Relaxed structures from a DFT study of the Σ83 (119)[1-10] symmetric tilt grain boundary in fcc Ag

They can include metastable forms and reference structures, such as a clean host or a free molecule. Learned potentials proposed many of the starting structures, and made any amorphous part.

One form of the boundary (Ag60), relaxed in r2SCAN:
60
Lattice="2.9027 0 0 1.4514 13.2225 0 0 0 27.5125" pbc="T T T"
Ag 2.177 10.905 0.162
Ag 0.726 0.54 0.842
Ag 0.726 3.427 1.472
Ag 0.726 6.396 1.612
Ag 3.628 9.132 1.984
Ag 3.628 11.909 2.484
Ag 2.177 1.591 3.198
Ag 2.177 4.941 3.531
Ag 2.177 9.988 4.238
Ag 3.628 7.308 4.342
Ag 2.177 12.823 4.755
Ag 0.726 3.208 5.131
Ag 2.177 1.217 6.529
Ag 2.177 5.497 6.529
Ag 2.177 8.398 6.529
Ag 3.628 11.033 6.529
Ag 0.726 3.208 7.927
Ag 2.177 12.823 8.302
Ag 3.628 7.308 8.716
Ag 2.177 9.988 8.819
Ag 2.177 4.941 9.526
Ag 2.177 1.591 9.86
Ag 3.628 11.909 10.574
Ag 3.628 9.132 11.074
Ag 0.726 6.396 11.446
Ag 0.726 3.427 11.586
Ag 0.726 0.54 12.216
Ag 2.177 10.905 12.896
Ag 2.177 8.094 13.303
Ag 2.177 5.128 13.511
Ag 2.177 2.317 13.918
Ag 3.628 12.682 14.598
Ag 3.628 9.795 15.228
Ag 3.628 6.827 15.368
Ag 0.726 4.09 15.74
Ag 0.726 1.313 16.24
Ag 2.177 11.632 16.954
Ag 2.177 8.282 17.287
Ag 2.177 3.234 17.995
Ag 0.726 5.914 18.098
Ag 2.177 0.4 18.511
Ag 3.628 10.015 18.887
Ag 0.726 2.19 20.285
Ag 2.177 4.824 20.285
Ag 2.177 7.726 20.285
Ag 2.177 12.006 20.285
Ag 3.628 10.015 21.683
Ag 2.177 0.4 22.059
Ag 0.726 5.914 22.472
Ag 2.177 3.234 22.575
Ag 2.177 8.282 23.283
Ag 2.177 11.632 23.616
Ag 0.726 1.313 24.33
Ag 0.726 4.09 24.83
Ag 3.628 6.827 25.202
Ag 3.628 9.795 25.342
Ag 3.628 12.682 25.972
Ag 2.177 2.317 26.652
Ag 2.177 5.128 27.059
Ag 2.177 8.094 27.267

One form of the boundary (Ag60), relaxed in r2SCAN:
60
Lattice="2.9027 0 0 1.4514 13.2225 0 0 0 27.4039" pbc="T T T"
Ag 2.419 1.045 0.113
Ag 2.58 3.847 0.406
Ag 2.673 6.664 0.714
Ag 2.517 9.544 1.11
Ag 2.359 12.544 2.012
Ag 1.022 2.134 2.378
Ag 1.209 4.997 2.614
Ag 1.277 7.829 2.917
Ag 3.744 10.519 3.408
Ag 2.316 0.479 4.404
Ag 2.56 3.394 4.528
Ag 2.874 6.303 4.816
Ag 2.217 11.459 5.573
Ag 1.625 8.652 5.654
Ag 0.899 2.041 6.616
Ag 1.491 4.847 6.696
Ag 3.6 12.914 7.453
Ag 3.286 10.005 7.741
Ag 3.042 7.09 7.865
Ag 3.018 3.908 8.861
Ag 0.552 1.217 9.352
Ag 1.935 11.608 9.655
Ag 1.748 8.745 9.891
Ag 1.634 5.933 10.257
Ag 1.791 2.933 11.159
Ag 1.948 0.053 11.556
Ag 3.306 10.459 11.863
Ag 3.145 7.657 12.156
Ag 3.202 4.854 12.604
Ag 0.426 1.757 13.368
Ag 1.935 12.177 13.815
Ag 1.774 9.375 14.108
Ag 1.681 6.558 14.416
Ag 1.837 3.678 14.812
Ag 1.995 0.678 15.714
Ag 3.332 11.089 16.08
Ag 3.145 8.225 16.316
Ag 3.077 5.394 16.619
Ag 0.61 2.704 17.11
Ag 2.038 12.744 18.106
Ag 1.794 9.828 18.23
Ag 1.48 6.919 18.518
Ag 2.137 1.764 19.275
Ag 2.729 4.571 19.356
Ag 3.455 11.182 20.318
Ag 2.863 8.375 20.398
Ag 0.754 0.308 21.155
Ag 1.068 3.217 21.443
Ag 1.312 6.133 21.567
Ag 1.336 9.315 22.563
Ag 3.802 12.005 23.054
Ag 2.419 1.614 23.357
Ag 2.606 4.478 23.593
Ag 2.721 7.289 23.959
Ag 2.563 10.29 24.861
Ag 2.406 13.17 25.258
Ag 1.048 2.764 25.565
Ag 1.209 5.566 25.858
Ag 1.152 8.368 26.306
Ag 3.928 11.465 27.07

One form of the boundary (Ag62), relaxed in r2SCAN:
62
Lattice="2.9027 0 0 1.4514 13.2225 0 0 0 28.5142" pbc="T T T"
Ag 2.177 11.157 0.283
Ag 0.726 0.781 0.978
Ag 0.726 3.522 1.495
Ag 0.726 6.428 1.728
Ag 3.628 9.367 1.927
Ag 3.628 12.146 2.578
Ag 2.177 1.744 3.524
Ag 2.177 4.779 3.634
Ag 2.177 7.816 3.787
Ag 3.628 10.127 4.644
Ag 2.177 12.664 4.942
Ag 0.726 3.324 5.63
Ag 0.726 6.335 5.631
Ag 2.177 1.077 6.704
Ag 2.177 8.589 6.752
Ag 3.628 11.266 7.14
Ag 2.177 5.065 7.597
Ag 0.726 2.741 8.524
Ag 2.177 13.013 8.871
Ag 3.628 7.218 9.06
Ag 2.177 9.918 9.236
Ag 2.177 4.541 10.265
Ag 2.177 1.502 10.681
Ag 3.628 11.784 11.029
Ag 3.628 8.997 11.497
Ag 0.726 6.284 11.906
Ag 0.726 3.289 12.396
Ag 0.726 0.292 12.858
Ag 2.177 10.738 13.378
Ag 2.177 7.97 13.805
Ag 2.177 5.103 14.084
Ag 2.177 2.065 14.54
Ag 3.628 12.442 15.235
Ag 3.628 9.701 15.752
Ag 3.628 6.795 15.985
Ag 0.726 3.855 16.184
Ag 0.726 1.077 16.835
Ag 2.177 11.478 17.781
Ag 2.177 8.444 17.891
Ag 2.177 5.406 18.044
Ag 0.726 3.095 18.901
Ag 2.177 0.558 19.199
Ag 3.628 6.888 19.888
Ag 3.628 9.899 19.887
Ag 2.177 4.634 21.009
Ag 2.177 12.145 20.961
Ag 0.726 1.957 21.398
Ag 2.177 8.157 21.854
Ag 3.628 10.482 22.781
Ag 2.177 0.21 23.128
Ag 0.726 6.004 23.317
Ag 2.177 3.304 23.493
Ag 2.177 8.681 24.522
Ag 2.177 11.721 24.939
Ag 0.726 1.438 25.287
Ag 0.726 4.225 25.754
Ag 3.628 6.938 26.164
Ag 3.628 9.933 26.653
Ag 3.628 12.931 27.115
Ag 2.177 2.485 27.635
Ag 2.177 5.252 28.062
Ag 2.177 8.119 28.341

The cleaved cell (Ag60), relaxed in r2SCAN:
60
Lattice="2.9027 0 0 1.4514 13.2225 0 0 0 40.5125" pbc="T T F"
Ag 2.179 1.036 7.161
Ag 2.179 8.531 7.282
Ag 3.631 11.118 7.35
Ag 2.179 5.651 7.726
Ag 0.728 3.148 8.407
Ag 2.179 12.915 9.102
Ag 3.631 7.387 9.517
Ag 2.179 10.065 9.607
Ag 2.179 4.707 10.344
Ag 2.179 1.696 10.634
Ag 3.631 11.952 11.356
Ag 3.631 9.13 11.84
Ag 0.728 6.351 12.168
Ag 0.728 3.41 12.479
Ag 0.728 0.554 13.009
Ag 2.179 10.9 13.665
Ag 2.179 8.07 14.055
Ag 2.179 5.153 14.318
Ag 2.179 2.311 14.768
Ag 3.631 12.677 15.393
Ag 3.631 9.787 16.004
Ag 3.631 6.847 16.176
Ag 0.728 4.105 16.571
Ag 0.728 1.309 17.076
Ag 2.179 11.628 17.741
Ag 2.179 8.302 18.097
Ag 2.179 3.232 18.829
Ag 0.728 5.93 18.93
Ag 2.179 0.377 19.338
Ag 3.631 10.05 19.687
Ag 0.728 2.172 21.121
Ag 2.179 4.818 21.121
Ag 2.179 7.717 21.089
Ag 2.179 12.009 21.148
Ag 3.631 9.969 22.475
Ag 2.179 0.4 22.922
Ag 0.728 5.926 23.313
Ag 2.179 3.244 23.42
Ag 2.179 8.292 24.132
Ag 2.179 11.578 24.425
Ag 0.728 1.32 25.181
Ag 0.728 4.113 25.682
Ag 3.631 6.854 26.07
Ag 3.631 9.77 26.235
Ag 3.631 12.638 26.771
Ag 2.179 2.334 27.488
Ag 2.179 5.164 27.928
Ag 2.179 8.068 28.194
Ag 2.179 10.89 28.553
Ag 0.728 0.482 29.096
Ag 0.728 3.478 29.807
Ag 0.728 6.352 30.073
Ag 3.631 9.168 30.396
Ag 3.631 11.922 30.918
Ag 2.179 1.549 31.334
Ag 2.179 4.92 32.086
Ag 3.631 7.479 32.649
Ag 2.179 10.079 32.689
Ag 2.179 13.043 33.109
Ag 0.728 2.808 33.351

The cleaved cell (Ag60), relaxed in r2SCAN:
60
Lattice="2.9027 0 0 1.4514 13.2225 0 0 0 40.5125" pbc="T T F"
Ag 2.179 12.922 6.785
Ag 3.631 7.384 7.242
Ag 2.179 9.99 7.173
Ag 2.179 4.807 7.909
Ag 2.179 1.68 8.274
Ag 3.631 11.907 8.942
Ag 3.631 9.144 9.469
Ag 0.728 6.339 9.831
Ag 0.728 3.413 10.027
Ag 0.728 0.528 10.639
Ag 2.179 10.905 11.28
Ag 2.179 8.062 11.676
Ag 2.179 5.118 11.941
Ag 2.179 2.305 12.351
Ag 3.631 12.661 13.019
Ag 3.631 9.774 13.598
Ag 3.631 6.828 13.781
Ag 0.728 4.086 14.18
Ag 0.728 1.298 14.669
Ag 2.179 11.601 15.369
Ag 2.179 8.289 15.697
Ag 2.179 3.221 16.441
Ag 0.728 5.916 16.536
Ag 2.179 0.379 16.942
Ag 3.631 10.003 17.318
Ag 0.728 2.17 18.732
Ag 2.179 4.819 18.731
Ag 2.179 7.713 18.731
Ag 2.179 11.991 18.729
Ag 3.631 9.986 20.11
Ag 2.179 0.381 20.507
Ag 0.728 5.924 20.926
Ag 2.179 3.232 21.026
Ag 2.179 8.296 21.757
Ag 2.179 11.591 22.054
Ag 0.728 1.304 22.765
Ag 0.728 4.11 23.281
Ag 3.631 6.85 23.682
Ag 3.631 9.783 23.838
Ag 3.631 12.641 24.401
Ag 2.179 2.31 25.065
Ag 2.179 5.157 25.532
Ag 2.179 8.089 25.799
Ag 2.179 10.895 26.196
Ag 0.728 0.498 26.755
Ag 0.728 3.422 27.359
Ag 0.728 6.383 27.664
Ag 3.631 9.14 28.047
Ag 3.631 11.95 28.546
Ag 2.179 1.576 29.03
Ag 2.179 4.791 29.49
Ag 2.179 10.092 30.277
Ag 3.631 7.317 30.376
Ag 2.179 13.021 30.86
Ag 0.728 2.93 31.076
Ag 2.179 5.573 32.24
Ag 3.631 11.139 32.519
Ag 2.179 8.514 32.566
Ag 2.179 1.174 32.89
Ag 0.728 3.565 33.728
